Computed properties of CaMoTe2Cl (I-4m2)

CaMoTe2Cl was modelled from CaMoS2Cl (I-4m2; itself a randomly generated crystal) by replacing S by Te.

How was it computed?
LDA: plane-wave DFT (Quantum ESPRESSO), gave the structure
PET-OMat-S: machine-learned potential, relaxed for itself

Computing times, on virtual CPUs of a shared server
Method | k-points | One run
LDA (Quantum ESPRESSO) | 10×10×10 | 1.8 min on 8 CPUs
r2SCAN (VASP) | 10×10×10 | not given
PET-OMat-S | n/a | under 1 s on 1 CPU
One run is the wall time to compute the 5-atom cell from scratch, at fixed geometry with those k-points, plus any analysis of its bands, orbitals and charges, which differs between methods.

The cell's proportions changed by 27% as it relaxed. A machine-learned potential finds that this structure, once disturbed, distorts and gains at least 346 meV per atom. The density of states is a broadened average over interpolated bands, and can be 20% or more from the value at the Fermi level itself.

Where are the atoms?
The crystal is tetragonal, I-4m2 (No. 119), with a = 3.741 Å, c = 19.416 Å. Its sites are Te 4f (1/2, 0, 0.0929); Cl 2c (0, 1/2, 1/4); Ca 2d (1/2, 0, 1/4); Mo 2b (0, 0, 1/2).

What does the calculation predict?
Formation energy (eV/atom): LDA gives −0.633, PET-OMat-S gives −0.665
Volume per atom (Å³): LDA gives 27.17, PET-OMat-S gives 31.45
Bulk modulus (GPa): PET-OMat-S gives 28
Density of states at E_F (states/eV per atom): LDA gives 0.79

It has no band gap in LDA.

What is known of its stability?
At 0 K, PET-OMat-S finds it unstable, with imaginary vibration in a supercell of 80 atoms (down to 40i cm⁻¹).